Relaxed surfaces of Li2PbO3 (C2/c)

Miller indices refer to the conventional cell with roughly a = 5.5 Å, b = 9.6 Å, c = 10.2 Å, beta = 100.4°. A slab's termination, or an adsorbate's site, needn't be the most stable one. Unless it was free, the lattice is the bulk crystal's, which may come from another functional.

A (101) slab (40 Li, 60 O and 20 Pb atoms), relaxed in r2SCAN:
120
Lattice="9.4941 0 0 0 12.375 0 0 0 23.4686" pbc="T T F"
O 0.908 5.171 6.978
O 3.839 11.358 6.978
O 0.693 2.368 7.302
O 7.158 2.54 7.338
Pb 2.42 3.654 7.338
Pb 8.677 3.944 7.281
O 3.88 5.263 7.34
O 7.344 5.66 7.347
O 4.054 8.555 7.302
O 7.084 8.728 7.338
Pb 2.327 9.841 7.338
Pb 5.564 10.132 7.281
O 0.867 11.451 7.34
O 6.898 11.848 7.347
Li 8.64 1.012 7.404
Li 5.735 1.174 7.418
O 3.965 2.256 7.395
Li 5.601 7.199 7.404
Li 8.506 7.361 7.418
O 0.782 8.444 7.395
Li 2.852 0.637 7.488
Li 5.453 3.692 7.464
Li 1.895 6.824 7.488
Li 8.788 9.88 7.464
O 8.766 0.834 9.466
Li 4.009 2.268 9.464
Li 7.073 2.521 9.498
O 2.354 3.937 9.509
O 5.572 4.042 9.545
O 8.718 4.051 9.486
Pb 3.916 5.483 9.479
Pb 7.117 5.565 9.498
O 5.475 7.021 9.466
Li 0.738 8.456 9.464
Li 7.168 8.709 9.498
O 2.393 10.124 9.509
O 5.523 10.239 9.486
O 8.669 10.23 9.545
Pb 0.831 11.671 9.479
Pb 7.124 11.752 9.498
O 2.428 0.776 9.553
O 5.654 0.988 9.569
O 2.319 6.963 9.553
O 8.587 7.176 9.569
Li 0.614 2.503 9.66
Li 4.133 8.69 9.66
Li 0.835 5.279 9.759
Li 3.912 11.466 9.759
Pb 2.382 0.939 11.734
Pb 5.56 0.939 11.734
Li 8.719 0.939 11.734
O 3.974 2.439 11.707
Li 2.374 4.032 11.734
Li 8.677 3.974 11.715
O 3.907 5.583 11.689
O 7.134 5.587 11.67
Pb 2.365 7.126 11.734
Li 5.522 7.126 11.734
Pb 8.681 7.126 11.734
O 0.773 8.627 11.707
Li 2.374 10.22 11.734
Li 5.564 10.161 11.715
O 0.84 11.77 11.689
O 7.107 11.774 11.67
O 0.84 2.482 11.779
O 7.107 2.478 11.798
Li 5.564 4.091 11.754
O 0.773 5.626 11.761
O 3.907 8.67 11.779
O 7.134 8.665 11.798
Li 8.677 10.279 11.754
O 3.974 11.813 11.761
Li 3.912 2.786 13.71
Li 0.835 8.973 13.71
Li 4.133 5.562 13.809
Li 0.614 11.749 13.809
O 5.654 0.889 13.9
O 2.428 1.101 13.915
O 8.669 4.023 13.924
O 8.587 7.077 13.9
O 2.319 7.289 13.915
O 5.572 10.21 13.924
O 8.766 1.044 14.002
Pb 7.124 2.5 13.971
Pb 0.831 2.581 13.99
O 5.523 4.014 13.982
O 2.393 4.128 13.959
Li 7.168 5.544 13.97
Li 0.738 5.797 14.004
O 5.475 7.231 14.002
Pb 7.117 8.688 13.971
Pb 3.916 8.769 13.99
O 8.718 10.201 13.982
O 2.354 10.316 13.959
Li 7.073 11.731 13.97
Li 4.009 11.984 14.004
Li 2.852 1.24 15.981
Li 8.788 4.372 16.004
Li 1.895 7.428 15.981
Li 5.453 10.56 16.004
Li 5.735 0.703 16.051
Li 8.64 0.866 16.065
O 6.898 2.405 16.122
O 0.867 2.801 16.129
Pb 2.327 4.411 16.13
O 7.084 5.525 16.13
O 0.782 5.809 16.073
Li 8.506 6.891 16.051
Li 5.601 7.053 16.065
O 7.344 8.592 16.122
O 3.88 8.989 16.129
Pb 2.42 10.599 16.13
O 7.158 11.712 16.13
O 3.965 11.996 16.073
Pb 5.564 4.121 16.188
O 4.054 5.697 16.166
Pb 8.677 10.308 16.188
O 0.693 11.885 16.166
O 3.839 2.894 16.491
O 0.908 9.081 16.491

A (001) slab (32 Li, 48 O and 16 Pb atoms), relaxed in r2SCAN with the first 54 atoms held:
96
Lattice="5.4801 0 0 0.0079 9.4873 0 0 0 34.444" pbc="T T F"
Li 0.341 0.842 12.21
Li 3.326 2.301 12.234
Li 0.466 3.943 12.222
Li 3.085 5.585 12.21
Li 0.59 7.044 12.234
Li 3.21 8.687 12.222
O 4.081 0.733 13.472
O 1.422 2.357 13.507
O 4.094 3.961 13.509
O 1.345 5.477 13.472
O 4.166 7.101 13.507
O 1.357 8.705 13.509
Pb 2.281 0.772 14.722
Li 5.046 2.367 14.722
Pb 2.291 3.939 14.722
Pb 5.025 5.516 14.722
Li 2.31 7.111 14.722
Pb 5.035 8.682 14.722
O 0.469 0.744 15.935
O 0.487 3.979 15.937
O 3.213 5.488 15.935
O 3.231 8.722 15.937
O 3.148 2.35 15.972
O 0.412 7.093 15.972
Li 4.127 0.912 17.21
Li 1.381 2.357 17.222
Li 4.114 3.802 17.234
Li 1.391 5.655 17.21
Li 4.125 7.1 17.222
Li 1.378 8.545 17.234
O 2.275 0.735 18.507
O 5.093 2.364 18.472
O 2.292 3.969 18.509
O 5.019 5.478 18.507
O 2.357 7.107 18.472
O 5.036 8.713 18.509
Pb 0.471 0.775 19.722
Li 3.196 2.347 19.722
Pb 0.48 3.941 19.722
Pb 3.215 5.519 19.722
Li 0.459 7.09 19.722
Pb 3.224 8.685 19.722
O 4.148 0.752 20.935
O 1.339 2.357 20.937
O 1.412 5.496 20.935
O 4.083 7.1 20.937
O 4.161 3.98 20.972
O 1.424 8.724 20.972
Li 2.296 0.77 22.222
Li 4.915 2.413 22.21
Li 2.42 3.872 22.234
Li 5.04 5.514 22.222
Li 2.179 7.157 22.21
Li 5.164 8.615 22.234
Li 2.532 0.727 7.675
Li 5.019 2.132 7.691
Li 1.307 5.399 7.854
O 0.72 0.831 8.357
O 0.402 3.752 8.396
O 3.313 2.243 8.539
O 3.052 5.47 8.618
O 0.493 6.949 8.621
O 3.172 8.731 8.579
Pb 4.081 7.082 9.598
Pb 1.418 2.358 9.745
Pb 4.12 3.955 9.67
Pb 1.329 8.633 9.672
Li 4.015 0.709 9.928
Li 1.403 5.603 10.172
O 5.049 2.401 10.943
O 4.978 5.499 10.928
O 5.027 8.656 10.869
O 2.189 0.751 10.961
O 2.31 3.884 10.958
O 2.339 7.151 10.998
O 0.456 0.815 23.539
O 3.189 2.308 23.462
O 0.518 3.925 23.517
O 3.152 5.582 23.466
O 0.461 7.073 23.533
O 3.307 8.676 23.481
Li 4.096 4.043 24.268
Li 1.476 8.636 24.511
Pb 4.083 0.783 24.705
Pb 1.371 2.377 24.776
Pb 1.421 5.506 24.843
Pb 4.163 7.059 24.762
O 2.45 3.884 25.82
O 5.011 5.379 25.817
O 2.197 0.676 25.916
O 2.313 7.168 25.856
O 5.092 2.173 26.059
O 4.785 8.726 26.083
Li 4.193 3.821 26.588
Li 0.482 0.544 26.752
Li 2.972 8.635 26.769

A (13-3) slab (40 Li, 60 O and 20 Pb atoms), relaxed in r2SCAN with the first 24 atoms held:
120
Lattice="9.4873 0 0 -3.1664 12.3884 0 0 0 23.4495" pbc="T T F"
Li -0.724 3.962 11.634
Pb 2.38 0.948 11.727
Li 8.696 0.939 11.714
Pb 5.547 0.952 11.733
O 3.963 2.441 11.71
Li 2.377 4.043 11.725
O 0.792 5.646 11.739
O 3.912 5.57 11.696
O 7.14 5.606 11.682
Pb -0.792 7.135 11.716
Pb 2.375 7.139 11.722
Li 5.547 7.148 11.735
O 0.786 8.655 11.678
O 3.925 8.662 11.75
Li -0.651 10.233 11.738
Li 2.239 10.243 11.711
Li 5.538 10.238 11.725
O -2.336 11.814 11.7
O 3.917 11.804 11.689
O 0.843 2.517 11.754
O 7.102 2.481 11.768
Li 5.479 4.125 11.816
O 7.159 8.672 11.761
O 0.802 11.82 11.772
O 0.806 5.127 6.847
O 0.764 11.33 6.851
O 7.172 2.412 7.336
Pb -0.813 3.821 7.278
Pb 2.423 3.798 7.285
O 3.78 5.504 7.343
O 3.923 8.64 7.348
Pb -0.843 10.001 7.296
Pb 2.4 10.035 7.288
Li 8.665 0.883 7.406
Li 5.699 1.055 7.399
O 0.795 2.326 7.374
O 3.925 2.368 7.358
O 7.309 5.515 7.356
Li 5.537 7.278 7.368
O 0.788 8.519 7.394
O 7.122 8.607 7.354
O -2.226 11.69 7.365
O 3.788 11.735 7.356
Li 2.377 0.891 7.474
Li 5.54 3.617 7.48
Li -0.919 7.118 7.478
Li 2.501 7.13 7.47
Li 5.535 9.867 7.47
Li 4.012 2.257 9.401
O 5.525 7.029 9.441
O 8.696 0.803 9.488
Li 7.182 2.411 9.522
O -0.769 3.992 9.485
O 2.321 4.034 9.466
O 5.537 4.028 9.511
Pb 3.937 5.496 9.498
Pb 7.124 5.508 9.504
Li 0.787 8.599 9.51
Li 4.07 8.597 9.515
Li 7.016 8.615 9.522
O -0.772 10.213 9.48
O 2.318 10.248 9.473
Pb -2.355 11.71 9.519
Pb 3.924 11.706 9.513
O 2.381 0.861 9.567
O 5.6 0.934 9.555
Li 0.769 2.548 9.618
O -0.826 7.067 9.554
O 2.43 7.086 9.562
O 5.527 10.201 9.551
Li 0.791 5.382 9.691
Li 0.766 11.548 9.707
Li 0.823 8.928 13.742
Li 3.964 2.705 13.759
Li 3.986 5.539 13.832
O 2.325 1.001 13.887
O 5.581 1.02 13.895
Pb 7.118 2.579 13.946
O -0.782 4.059 13.939
Li 7.061 5.676 13.927
O -0.845 7.153 13.894
O 2.374 7.226 13.883
Pb 3.943 8.766 13.93
Pb 7.151 8.77 13.936
O 5.549 10.275 13.898
Li -2.481 11.879 13.935
Li 0.802 11.876 13.94
Li 4.06 11.86 13.928
O 8.717 1.058 14.009
Pb 0.818 2.591 13.951
O 2.434 4.053 13.983
O 5.524 4.095 13.964
Li 0.743 5.83 14.049
O 5.546 7.284 13.961
O -0.729 10.227 13.977
O 2.361 10.262 13.969
Li 2.254 0.957 15.98
Li 5.674 0.969 15.972
Li -0.785 4.47 15.969
Li 2.378 7.196 15.976
Li 5.577 7.204 16.044
Li 5.541 10.609 15.979
Li 8.705 0.809 16.081
O 0.975 2.583 16.106
O 6.933 2.572 16.094
O 0.83 5.719 16.092
O 7.071 5.675 16.114
O 3.96 5.761 16.076
Li -0.944 7.032 16.05
O -2.199 8.74 16.093
O 3.814 8.785 16.085
O -2.335 11.835 16.102
O 3.954 11.868 16.096
O 0.8 11.956 16.055
Pb 2.332 4.289 16.165
Pb 5.568 4.265 16.172
Pb -0.812 10.44 16.161
Pb 2.432 10.474 16.154
O 3.949 2.96 16.602
O 0.825 9.145 16.599
